Relaxed structures from a DFT study of Cr on Ga's site at the As core of the 30° Shockley partial in GaAs (F-43m)

They can include metastable forms and reference structures, such as a clean host or a free molecule. Learned potentials proposed many of the starting structures, and made any amorphous part.

The defect in the dipole's cell (As288CrGa287, charge -1, net moment 4 μB), relaxed in r2SCAN:
576
Lattice="21.4436 -19.6645 0.9696 20.3312 19.6645 -0.8532 0 0 16.0337" pbc="T T T"
As 12.492 9.4 -0.375
Ga 28.72 10.226 -0.278
As 17.178 6.111 -0.2
As 24.147 6.121 -0.155
Ga 19.499 6.927 -0.16
Ga 26.453 6.937 -0.204
As 19.482 9.384 -0.168
As 26.424 9.388 -0.204
Ga 14.825 10.209 -0.243
Ga 21.799 10.202 -0.158
As 14.855 12.672 -0.21
Ga 24.212 3.669 -0.103
As 21.805 12.658 -0.118
Ga 17.187 13.484 -0.133
Ga 24.115 13.478 -0.141
As 24.14 15.932 -0.06
Ga 15.13 0.355 0.026
As 17.253 15.941 -0.044
Ga 19.584 16.776 -0.013
As 12.912 -0.583 0.113
Ga 26.861 -2.856 0.231
Ga 13.018 -2.979 0.348
As 31.644 -3.584 0.39
Ga 10.723 -6.293 0.488
Ga 31.624 -6.066 0.488
As 10.757 -3.892 0.512
As 8.389 -7.008 0.611
Ga 6.104 -2.894 0.742
Ga 34.001 -2.807 0.86
As 6.116 -0.425 0.912
Ga 3.887 0.443 0.992
As 41.224 -0.425 1.106
Ga 38.935 0.41 1.164
As 4.212 2.887 1.207
As 34.163 -0.365 1.281
Ga 6.577 3.687 1.262
As 6.634 6.145 1.363
Ga 34.487 3.749 1.508
As 34.525 6.191 1.54
Ga 8.984 6.921 1.532
As 11.41 2.766 1.624
Ga 11.328 10.249 1.603
As 32.188 2.997 1.675
As 13.678 6.11 1.697
Ga 29.906 6.997 1.676
As 29.89 9.435 1.702
Ga 13.718 3.644 1.757
Ga 27.676 3.679 1.848
As 27.619 6.135 1.791
Ga 16.003 6.93 1.789
Ga 22.983 6.931 1.849
As 15.996 9.391 1.775
As 22.956 9.384 1.843
Ga 18.32 10.205 1.833
Ga 25.266 10.199 1.809
As 25.259 12.648 1.845
As 9.551 -0.64 1.891
As 18.413 2.847 1.886
As 25.379 2.856 1.904
Ga 20.727 3.663 1.906
As 20.67 6.116 1.853
As 18.338 12.663 1.874
Ga 20.659 13.484 1.897
As 23.22 -0.421 2.039
As 30.044 -0.406 1.951
Ga 25.519 0.404 2.003
As 20.709 15.94 1.984
Ga 23.026 16.774 1.971
As 16.26 -0.427 2.087
Ga 11.773 0.34 2.052
Ga 18.556 0.398 2.053
As 18.728 -16.79 2.211
Ga 21.04 -15.959 2.178
As 21.046 -3.687 2.186
Ga 16.412 -2.876 2.221
Ga 23.356 -2.871 2.186
As 21.106 -13.504 2.252
Ga 16.498 -12.67 2.315
Ga 23.427 -12.685 2.259
As 16.503 -10.222 2.34
As 23.451 -10.228 2.286
Ga 18.812 -9.407 2.292
Ga 25.776 -9.414 2.326
As 18.792 -6.956 2.275
As 25.769 -6.956 2.3
Ga 21.102 -6.139 2.255
As 28.053 -3.676 2.278
Ga 30.374 -2.819 2.316
Ga 14.168 -6.189 2.377
Ga 28.094 -6.133 2.37
As 14.14 -3.752 2.354
Ga 32.171 0.657 2.376
As 30.449 -10.262 2.47
Ga 11.875 -9.439 2.477
As 11.862 -7.001 2.51
As 32.793 -6.936 2.527
Ga 9.558 -3.029 2.458
Ga 7.231 -6.205 2.632
As 7.246 -3.766 2.693
Ga 35.135 -6.153 2.752
As 35.191 -3.694 2.842
Ga 7.473 0.407 2.803
Ga 37.547 -2.891 2.939
As 2.818 -0.425 2.999
Ga 0.539 0.419 3.049
As 37.79 -0.438 3.151
Ga 35.508 0.367 3.247
As 7.784 2.828 3.259
As 35.614 2.857 3.463
Ga 10.174 3.563 3.56
As 10.162 6.057 3.569
Ga 33.378 6.99 3.567
As 12.492 9.398 3.635
Ga 31.082 3.849 3.691
As 31.049 6.263 3.684
Ga 12.489 6.919 3.676
Ga 28.736 10.224 3.728
As 14.917 2.842 3.815
As 28.839 2.863 3.84
As 17.183 6.117 3.812
Ga 26.461 6.948 3.801
As 19.486 9.389 3.84
As 26.431 9.398 3.803
Ga 14.824 10.214 3.767
As 14.846 12.678 3.801
As 21.91 2.852 3.92
Ga 17.24 3.661 3.875
Ga 24.213 3.669 3.901
As 24.155 6.123 3.851
Ga 19.504 6.932 3.85
Ga 21.804 10.207 3.851
As 21.816 12.664 3.889
Ga 17.179 13.485 3.881
Ga 24.13 13.486 3.867
As 24.18 15.944 3.944
As 19.764 -0.421 4.047
As 26.63 -0.42 4.049
Ga 22.056 0.401 4.031
Ga 28.914 0.382 3.975
As 17.234 15.941 3.977
Ga 19.562 16.772 4.002
Ga 15.059 0.396 4.072
As 22.179 -16.783 4.177
Ga 17.576 -15.965 4.234
Ga 24.509 -15.952 4.186
As 17.587 -3.696 4.219
As 24.533 -3.691 4.213
Ga 19.883 -2.872 4.182
Ga 26.849 -2.863 4.246
As 12.741 -0.448 4.198
As 17.639 -13.507 4.302
As 24.583 -13.497 4.268
Ga 19.949 -12.686 4.265
Ga 26.917 -12.684 4.326
As 19.966 -10.23 4.293
As 26.95 -10.222 4.345
Ga 22.282 -9.412 4.287
As 22.268 -6.958 4.267
Ga 17.636 -6.147 4.283
Ga 24.587 -6.144 4.289
Ga 12.949 -2.893 4.32
As 13.05 -10.241 4.448
Ga 15.355 -9.425 4.364
Ga 29.287 -9.408 4.447
As 15.338 -6.984 4.362
As 29.299 -6.932 4.399
As 31.661 -3.582 4.395
Ga 10.679 -6.149 4.51
Ga 31.63 -6.066 4.492
As 10.647 -3.678 4.539
As 8.387 -6.995 4.619
Ga 6.17 -2.905 4.743
Ga 34.041 -2.845 4.852
As 6.395 -0.44 4.861
Ga 32.256 0.651 4.86
Ga 4.079 0.417 4.96
As 41.147 -0.427 5.142
Ga 38.862 0.413 5.21
As 4.245 2.876 5.204
As 34.379 -0.431 5.276
Ga 6.597 3.678 5.259
As 6.645 6.141 5.359
Ga 34.508 3.754 5.488
Ga 8.99 6.923 5.535
As 32.226 2.976 5.64
As 34.533 6.194 5.551
Ga 11.328 10.254 5.611
As 11.38 2.779 5.682
As 13.673 6.107 5.715
Ga 29.902 7.008 5.715
As 29.891 9.444 5.724
Ga 13.72 3.64 5.788
Ga 27.668 3.685 5.826
As 27.615 6.141 5.8
Ga 16.004 6.929 5.8
As 15.996 9.39 5.782
Ga 18.323 10.204 5.841
Ga 25.27 10.199 5.819
As 30.243 -0.349 5.945
As 18.436 2.854 5.898
As 25.372 2.857 5.913
Ga 20.745 3.668 5.916
As 20.679 6.121 5.861
Ga 22.991 6.934 5.855
As 22.96 9.387 5.851
As 25.261 12.649 5.859
As 18.343 12.662 5.879
Ga 20.664 13.485 5.901
As 16.312 -0.426 6.043
Ga 18.599 0.404 6.028
Ga 25.485 0.404 6.038
As 20.719 15.941 5.982
Ga 23.036 16.78 5.966
As 23.198 -0.423 6.061
As 18.712 -16.789 6.224
Ga 21.028 -15.957 6.19
As 21.047 -3.69 6.2
Ga 16.418 -2.877 6.21
Ga 23.355 -2.873 6.198
As 21.1 -13.501 6.262
Ga 16.505 -12.671 6.326
Ga 23.42 -12.676 6.269
As 23.45 -10.22 6.295
Ga 18.815 -9.408 6.305
Ga 25.777 -9.404 6.336
As 18.793 -6.958 6.29
As 25.777 -6.945 6.308
Ga 21.103 -6.141 6.267
As 14.127 -3.714 6.305
As 28.076 -3.655 6.281
Ga 30.402 -2.782 6.313
Ga 11.637 0.38 6.263
As 16.508 -10.225 6.36
Ga 14.168 -6.164 6.36
Ga 28.104 -6.116 6.373
As 30.451 -10.261 6.474
Ga 11.879 -9.443 6.455
As 11.871 -7.005 6.459
As 32.79 -6.933 6.537
Ga 7.233 -6.21 6.649
As 7.232 -3.77 6.737
Ga 9.533 -3.004 6.657
Ga 35.13 -6.149 6.772
As 35.176 -3.689 6.878
As 2.867 -0.417 6.936
Ga 37.527 -2.88 6.961
Ga 0.58 0.42 7.005
Ga 7.357 0.435 6.975
As 37.704 -0.42 7.209
As 9.529 -0.607 7.276
Ga 35.41 0.444 7.337
As 7.758 2.859 7.285
As 35.598 2.902 7.484
Ga 10.158 3.601 7.609
As 10.152 6.085 7.583
Ga 33.371 6.999 7.576
As 12.494 9.408 7.643
Ga 31.084 3.732 7.677
As 31.069 6.185 7.683
Ga 12.487 6.932 7.69
Ga 28.726 10.231 7.74
As 14.948 2.851 7.827
As 28.811 2.888 7.838
As 17.195 6.131 7.821
Ga 26.457 6.941 7.813
As 19.49 9.395 7.85
As 26.429 9.392 7.813
Ga 14.829 10.214 7.775
As 14.857 12.676 7.806
Ga 28.999 0.443 7.91
As 21.914 2.852 7.935
Ga 17.26 3.678 7.882
Ga 24.216 3.673 7.913
As 24.151 6.125 7.862
Ga 19.514 6.94 7.858
Ga 21.806 10.208 7.86
As 21.81 12.663 7.899
Ga 17.189 13.487 7.885
Ga 24.121 13.481 7.877
As 26.7 -0.407 8.027
Ga 15.224 0.411 8.049
Ga 22.038 0.4 8.048
As 17.254 15.943 7.974
As 24.146 15.935 7.956
Ga 19.586 16.777 8.005
As 19.745 -0.417 8.062
As 22.189 -16.784 8.174
Ga 24.518 -15.954 8.182
As 17.571 -3.691 8.226
As 24.544 -3.683 8.22
Ga 19.873 -2.869 8.189
Ga 26.862 -2.855 8.247
As 12.978 -0.45 8.151
Ga 17.577 -15.962 8.251
As 17.64 -13.506 8.316
As 24.585 -13.498 8.265
Ga 19.95 -12.684 8.277
Ga 26.92 -12.69 8.326
As 19.972 -10.228 8.303
As 26.95 -10.225 8.348
Ga 22.287 -9.409 8.298
As 22.275 -6.954 8.277
Ga 17.625 -6.142 8.291
Ga 24.594 -6.137 8.297
Ga 13.001 -2.909 8.323
Ga 15.34 -9.41 8.37
Ga 29.282 -9.4 8.447
As 15.317 -6.959 8.366
As 29.294 -6.927 8.405
As 31.644 -3.582 8.406
As 13.029 -10.216 8.462
Ga 10.737 -6.293 8.508
Ga 31.624 -6.064 8.502
As 10.767 -3.885 8.528
As 8.398 -7 8.629
Ga 6.112 -2.895 8.76
Ga 34.001 -2.807 8.876
As 6.154 -0.422 8.91
Ga 3.913 0.444 9
As 41.224 -0.425 9.128
Ga 38.935 0.41 9.184
As 4.216 2.889 9.218
As 34.162 -0.365 9.298
Ga 6.578 3.692 9.28
As 6.634 6.153 9.374
Ga 34.487 3.749 9.526
Ga 8.974 6.959 9.539
As 34.526 6.191 9.559
Ga 11.329 10.259 9.62
As 11.422 2.819 9.674
As 32.188 2.997 9.693
As 13.688 6.133 9.719
Ga 29.908 7.004 9.694
As 29.894 9.445 9.722
As 9.617 -0.6 9.807
Ga 13.741 3.673 9.79
As 27.622 6.14 9.809
Ga 16.015 6.945 9.81
As 16.002 9.403 9.793
Ga 25.274 10.209 9.827
As 18.435 2.859 9.913
As 25.381 2.859 9.923
Ga 20.744 3.673 9.927
Ga 27.678 3.683 9.866
As 20.68 6.126 9.872
Ga 22.992 6.94 9.867
As 22.965 9.393 9.861
Ga 18.327 10.214 9.851
As 18.343 12.67 9.891
As 25.271 12.66 9.863
Ga 20.664 13.489 9.915
As 30.043 -0.405 9.969
Ga 25.52 0.405 10.021
As 20.716 15.944 10.001
Ga 23.035 16.778 9.989
As 16.325 -0.419 10.087
As 23.222 -0.418 10.058
Ga 11.821 0.408 10.113
Ga 18.604 0.409 10.062
As 18.729 -16.791 10.229
Ga 21.04 -15.959 10.195
As 21.048 -3.686 10.204
Ga 16.418 -2.869 10.228
Ga 23.358 -2.869 10.203
As 21.107 -13.504 10.27
Ga 16.499 -12.67 10.333
Ga 23.427 -12.684 10.277
As 23.451 -10.227 10.304
Ga 18.814 -9.407 10.31
Ga 25.776 -9.412 10.343
As 18.794 -6.956 10.292
As 25.769 -6.955 10.317
Ga 21.104 -6.138 10.272
As 14.123 -3.691 10.347
As 28.053 -3.675 10.295
Ga 30.374 -2.818 10.333
As 16.505 -10.222 10.358
Ga 14.161 -6.143 10.381
Ga 28.094 -6.131 10.386
Ga 32.169 0.657 10.394
As 30.444 -10.236 10.477
Ga 11.877 -9.423 10.499
As 11.864 -6.979 10.539
As 32.794 -6.929 10.543
Ga 9.576 -2.984 10.465
Ga 7.243 -6.187 10.649
As 7.267 -3.744 10.71
Ga 35.137 -6.149 10.769
Ga 7.52 0.427 10.793
As 35.192 -3.691 10.859
Ga 37.548 -2.89 10.957
As 2.84 -0.422 11.009
Ga 0.555 0.419 11.062
As 37.789 -0.437 11.169
Ga 35.507 0.367 11.264
As 7.793 2.851 11.264
As 35.615 2.856 11.48
Ga 10.161 3.658 11.582
As 10.149 6.125 11.563
Ga 33.378 6.995 11.584
Ga 31.082 3.85 11.708
As 31.049 6.265 11.701
Ga 12.489 6.938 11.696
As 12.495 9.413 11.652
Ga 28.742 10.243 11.747
As 14.93 2.855 11.834
As 17.19 6.129 11.83
Ga 26.465 6.956 11.819
As 26.438 9.409 11.821
Ga 14.827 10.222 11.785
As 14.849 12.685 11.819
As 21.915 2.855 11.943
As 28.84 2.864 11.857
Ga 17.245 3.675 11.895
Ga 24.216 3.674 11.921
As 24.16 6.129 11.869
Ga 19.509 6.941 11.868
As 19.492 9.396 11.858
Ga 21.809 10.213 11.869
As 21.822 12.67 11.906
Ga 17.181 13.488 11.898
Ga 24.137 13.494 11.885
Ga 15.115 0.405 12.044
Ga 28.913 0.383 11.994
As 17.237 15.944 11.994
As 24.193 15.952 11.962
Ga 19.566 16.774 12.018
As 19.769 -0.417 12.074
As 26.628 -0.42 12.069
Ga 22.06 0.403 12.053
As 22.183 -16.783 12.192
Ga 24.512 -15.953 12.202
As 17.582 -3.692 12.233
As 24.533 -3.69 12.232
Ga 19.88 -2.868 12.197
As 12.823 -0.353 12.223
Ga 17.577 -15.965 12.251
As 17.64 -13.507 12.319
As 24.585 -13.497 12.283
Ga 19.95 -12.685 12.283
Ga 26.919 -12.683 12.343
As 19.967 -10.228 12.311
Ga 22.284 -9.411 12.305
As 22.268 -6.956 12.286
Ga 17.634 -6.141 12.297
Ga 24.588 -6.144 12.307
Ga 26.849 -2.864 12.264
Ga 12.962 -2.802 12.336
As 26.951 -10.22 12.361
Ga 15.352 -9.411 12.373
As 15.332 -6.966 12.364
As 29.299 -6.928 12.417
As 31.661 -3.58 12.412
As 13.05 -10.235 12.466
Ga 29.285 -9.401 12.465
Ga 10.681 -6.089 12.533
Ga 31.631 -6.064 12.51
As 8.397 -6.971 12.639
As 10.656 -3.601 12.569
Ga 6.185 -2.889 12.763
Ga 34.041 -2.844 12.87
As 6.436 -0.428 12.869
Ga 32.255 0.652 12.877
Ga 4.107 0.417 12.972
As 41.154 -0.425 13.153
Ga 38.867 0.414 13.224
As 4.246 2.876 13.218
As 34.378 -0.43 13.294
Ga 6.596 3.676 13.275
As 6.648 6.141 13.374
Ga 34.509 3.755 13.504
As 11.293 2.755 13.588
As 34.534 6.195 13.566
Ga 8.99 6.935 13.557
Ga 11.328 10.257 13.63
As 32.226 2.977 13.656
As 13.66 6.089 13.725
Ga 29.902 7.011 13.731
As 29.89 9.447 13.74
Ga 13.633 3.606 13.774
Ga 27.668 3.686 13.843
As 27.616 6.142 13.817
Ga 15.99 6.92 13.816
As 15.992 9.385 13.798
Ga 25.272 10.207 13.836
As 18.429 2.851 13.917
As 25.373 2.857 13.932
Ga 20.738 3.668 13.935
As 20.678 6.122 13.878
Ga 22.99 6.937 13.872
As 22.963 9.39 13.868
Ga 18.319 10.201 13.858
As 18.343 12.66 13.895
As 25.268 12.659 13.876
Ga 20.663 13.485 13.918
As 30.242 -0.349 13.962
As 20.721 15.941 13.998
Ga 23.039 16.782 13.981
As 16.3 -0.425 14.063
As 23.194 -0.422 14.086
Ga 18.585 0.401 14.053
Ga 25.482 0.403 14.059
As 18.715 -16.788 14.241
Ga 21.031 -15.957 14.207
As 21.042 -3.687 14.218
Ga 16.407 -2.874 14.225
Ga 23.351 -2.872 14.216
As 21.102 -13.501 14.279
Ga 16.505 -12.667 14.339
Ga 23.423 -12.677 14.286
As 23.452 -10.221 14.312
Ga 18.814 -9.405 14.321
As 18.79 -6.954 14.306
As 25.777 -6.946 14.326
Ga 21.1 -6.139 14.284
As 14.119 -3.712 14.313
As 28.076 -3.656 14.3
Ga 30.402 -2.782 14.331
Cr 11.572 0.357 14.269
As 16.506 -10.219 14.369
Ga 25.779 -9.406 14.354
Ga 14.166 -6.155 14.366
Ga 28.106 -6.118 14.394
As 30.449 -10.252 14.495
Ga 11.876 -9.431 14.468
As 11.866 -6.991 14.471
As 32.791 -6.93 14.556
Ga 7.24 -6.186 14.667
Ga 9.543 -2.901 14.707
Ga 35.131 -6.147 14.789
As 7.253 -3.743 14.759
As 35.177 -3.688 14.895
As 2.874 -0.415 14.945
Ga 37.528 -2.879 14.977
Ga 0.585 0.419 15.016
Ga 7.351 0.416 15.028
As 37.706 -0.419 15.223
As 7.737 2.85 15.302
As 9.531 -0.522 15.436
Ga 35.411 0.444 15.353
As 35.598 2.902 15.5
Ga 10.148 3.572 15.555
As 10.148 6.068 15.597
Ga 33.371 6.998 15.589
Ga 31.084 3.732 15.693
As 31.068 6.184 15.698
Ga 12.478 6.92 15.699
As 14.898 2.81 15.818
Ga 29 0.443 15.927
As 28.812 2.887 15.855
Ga 17.213 3.651 15.888
As 26.7 -0.408 16.045
As 21.908 2.849 15.952
As 19.725 -0.419 16.091
Ga 22.023 0.397 16.072
As 22.191 -16.784 16.191
Ga 24.521 -15.956 16.199
As 17.563 -3.689 16.244
As 24.543 -3.684 16.237
Ga 19.864 -2.869 16.208
Ga 17.578 -15.96 16.267
As 17.639 -13.503 16.33
As 24.588 -13.5 16.283
Ga 19.95 -12.683 16.293
Ga 26.925 -12.696 16.343
As 19.97 -10.227 16.319
Ga 22.286 -9.409 16.314
As 22.274 -6.954 16.293
Ga 17.62 -6.14 16.309
Ga 24.593 -6.138 16.314
As 26.952 -10.23 16.368
Ga 15.339 -9.411 16.382
As 15.314 -6.963 16.375
As 29.295 -6.933 16.427
As 13.028 -10.217 16.471
Ga 29.285 -9.408 16.473
